Relaxed structures from a DFT study of Ni(CO)4 adsorbed on Ni(111)

They can include metastable forms and reference structures, such as a clean host or a free molecule. Learned potentials proposed many of the starting structures, and made any amorphous part.

A slab (C4Ni65O4, net moment 37.2 μB), relaxed in rev-vdW-DF2 with the first 32 atoms held:
73
Lattice="9.8909 0 0 -4.9455 8.5658 0 0 0 25" pbc="T T F"
Ni 0 0 6
Ni 2.473 0 6
Ni 4.946 0 6
Ni 7.418 0 6
Ni -1.236 2.141 6
Ni 1.236 2.141 6
Ni 3.709 2.141 6
Ni 6.182 2.141 6
Ni -2.473 4.283 6
Ni 0 4.283 6
Ni 2.473 4.283 6
Ni 4.946 4.283 6
Ni -3.709 6.424 6
Ni -1.236 6.424 6
Ni 1.236 6.424 6
Ni 3.709 6.424 6
Ni 0 1.428 8.019
Ni 2.473 1.428 8.019
Ni 4.946 1.428 8.019
Ni 7.418 1.428 8.019
Ni -1.236 3.569 8.019
Ni 1.236 3.569 8.019
Ni 3.709 3.569 8.019
Ni 6.182 3.569 8.019
Ni -2.473 5.71 8.019
Ni 0 5.71 8.019
Ni 2.473 5.71 8.019
Ni 4.946 5.71 8.019
Ni -3.709 7.852 8.019
Ni -1.236 7.852 8.019
Ni 1.236 7.852 8.019
Ni 3.709 7.852 8.019
Ni 1.233 0.709 10.031
Ni 3.716 0.711 10.03
Ni 6.191 0.717 10.042
Ni 8.655 0.709 10.024
Ni 0.01 2.864 10.005
Ni 2.487 2.854 10.025
Ni 7.403 2.857 10.046
Ni -1.238 4.987 10.043
Ni 1.234 4.987 10.04
Ni 3.722 4.989 10.032
Ni 6.192 4.99 10.032
Ni -2.471 7.127 10.031
Ni 0.005 7.135 10.025
Ni 2.476 7.13 10.023
Ni 4.952 7.134 10.04
Ni 4.971 2.85 10.061
Ni -0.003 0.009 12.05
Ni 1.267 2.132 12.014
Ni 3.693 2.144 12.021
Ni -1.197 2.165 11.983
Ni 2.477 4.278 12.024
Ni 1.238 6.406 12.023
Ni 3.693 6.423 12.017
Ni -1.211 6.463 12.017
Ni -0.009 8.544 12.029
Ni 2.486 8.513 12.028
Ni -2.481 8.562 12.023
Ni 0.011 4.292 12.128
Ni 4.953 4.291 12.082
Ni -3.704 6.434 12.088
Ni 6.157 2.088 12.19
Ni -2.457 4.303 12.176
C -1.145 3.463 13.391
C 6.108 5.069 13.438
Ni 7.698 1.282 13.986
C 5.824 1.701 13.969
O -1.202 3.24 14.58
O 6.039 5.087 14.619
O 5.044 1.713 14.846
C 7.912 0.038 15.232
O 3.074 7.733 15.971

A slab (C4Ni65O4, net moment 38.3 μB), relaxed in rev-vdW-DF2 with the first 32 atoms held:
73
Lattice="9.8909 0 0 -4.9455 8.5658 0 0 0 25" pbc="T T F"
Ni 0 0 6
Ni 2.473 0 6
Ni 4.946 0 6
Ni 7.418 0 6
Ni -1.236 2.141 6
Ni 1.236 2.141 6
Ni 3.709 2.141 6
Ni 6.182 2.141 6
Ni -2.473 4.283 6
Ni 0 4.283 6
Ni 2.473 4.283 6
Ni 4.946 4.283 6
Ni -3.709 6.424 6
Ni -1.236 6.424 6
Ni 1.236 6.424 6
Ni 3.709 6.424 6
Ni 0 1.428 8.019
Ni 2.473 1.428 8.019
Ni 4.946 1.428 8.019
Ni 7.418 1.428 8.019
Ni -1.236 3.569 8.019
Ni 1.236 3.569 8.019
Ni 3.709 3.569 8.019
Ni 6.182 3.569 8.019
Ni -2.473 5.71 8.019
Ni 0 5.71 8.019
Ni 2.473 5.71 8.019
Ni 4.946 5.71 8.019
Ni -3.709 7.852 8.019
Ni -1.236 7.852 8.019
Ni 1.236 7.852 8.019
Ni 3.709 7.852 8.019
Ni 1.247 0.703 10.025
Ni 3.712 0.704 10.025
Ni 6.188 0.711 10.018
Ni 8.662 0.711 10.017
Ni 0.004 2.858 10.024
Ni 2.48 2.851 10.022
Ni 4.956 2.858 10.025
Ni 7.426 2.87 10.035
Ni 1.236 4.992 10.025
Ni 3.724 4.992 10.025
Ni -0.009 7.124 10.035
Ni 2.479 7.133 10.017
Ni 4.968 7.125 10.034
Ni -1.242 5 10.072
Ni 6.203 5.002 10.071
Ni -2.466 7.117 10.071
Ni -0.004 0.022 12.008
Ni 2.483 0.03 12.025
Ni 4.968 0.022 12.007
Ni -1.207 2.111 12.007
Ni 1.255 2.14 12.02
Ni 3.712 2.139 12.021
Ni 6.174 2.111 12.008
Ni 0.043 4.258 12.027
Ni 2.484 4.268 12.021
Ni 4.925 4.261 12.025
Ni 1.279 6.415 12.008
Ni 3.689 6.417 12.007
Ni 2.482 8.561 12.008
Ni 7.428 4.208 12.158
Ni -1.164 6.451 12.158
Ni 6.134 6.454 12.157
C 7.409 3.691 13.899
C -0.698 6.683 13.897
C 5.708 6.737 13.897
Ni -2.452 5.7 14.109
O 7.392 2.868 14.738
O 0.026 7.074 14.735
O 5.015 7.165 14.742
C -2.449 5.7 15.892
O -2.444 5.698 17.037

A slab (C4Ni65O4, net moment 39.7 μB), relaxed in rev-vdW-DF2 with the first 32 atoms held:
73
Lattice="9.8909 0 0 -4.9455 8.5658 0 0 0 25" pbc="T T F"
Ni 0 0 6
Ni 2.473 0 6
Ni 4.946 0 6
Ni 7.418 0 6
Ni -1.236 2.141 6
Ni 1.236 2.141 6
Ni 3.709 2.141 6
Ni 6.182 2.141 6
Ni -2.473 4.283 6
Ni 0 4.283 6
Ni 2.473 4.283 6
Ni 4.946 4.283 6
Ni -3.709 6.424 6
Ni -1.236 6.424 6
Ni 1.236 6.424 6
Ni 3.709 6.424 6
Ni 0 1.428 8.019
Ni 2.473 1.428 8.019
Ni 4.946 1.428 8.019
Ni 7.418 1.428 8.019
Ni -1.236 3.569 8.019
Ni 1.236 3.569 8.019
Ni 3.709 3.569 8.019
Ni 6.182 3.569 8.019
Ni -2.473 5.71 8.019
Ni 0 5.71 8.019
Ni 2.473 5.71 8.019
Ni 4.946 5.71 8.019
Ni -3.709 7.852 8.019
Ni -1.236 7.852 8.019
Ni 1.236 7.852 8.019
Ni 3.709 7.852 8.019
Ni 1.24 0.712 10.033
Ni 3.713 0.712 10.033
Ni 6.185 0.712 10.033
Ni 8.658 0.712 10.033
Ni 0.004 2.853 10.033
Ni 2.476 2.853 10.033
Ni 4.949 2.853 10.032
Ni 7.422 2.853 10.032
Ni -1.233 4.995 10.033
Ni 1.24 4.995 10.032
Ni 3.713 4.995 10.033
Ni 6.185 4.995 10.032
Ni -2.469 7.136 10.033
Ni 0.004 7.136 10.032
Ni 2.476 7.136 10.033
Ni 4.949 7.136 10.033
Ni -1.234 2.14 12.028
Ni 1.24 2.139 12.032
Ni 3.713 2.14 12.028
Ni 6.185 2.139 12.029
Ni -2.469 4.282 12.029
Ni 0.004 4.282 12.03
Ni 2.475 4.282 12.03
Ni 4.948 4.282 12.029
Ni -3.706 6.423 12.028
Ni -1.232 6.423 12.03
Ni 1.24 6.423 12.032
Ni 3.711 6.423 12.03
Ni -4.942 8.565 12.031
Ni -2.47 8.565 12.031
Ni 0.003 8.563 12.03
Ni 2.476 8.563 12.03
O -1.194 2.174 15.299
O 3.739 2.212 15.295
O -3.639 6.484 15.303
C -0.224 1.623 15.563
C 2.777 1.646 15.56
C -3.648 7.6 15.566
Ni 1.284 0.768 16.099
C 1.288 0.775 17.909
O 1.292 0.78 19.056
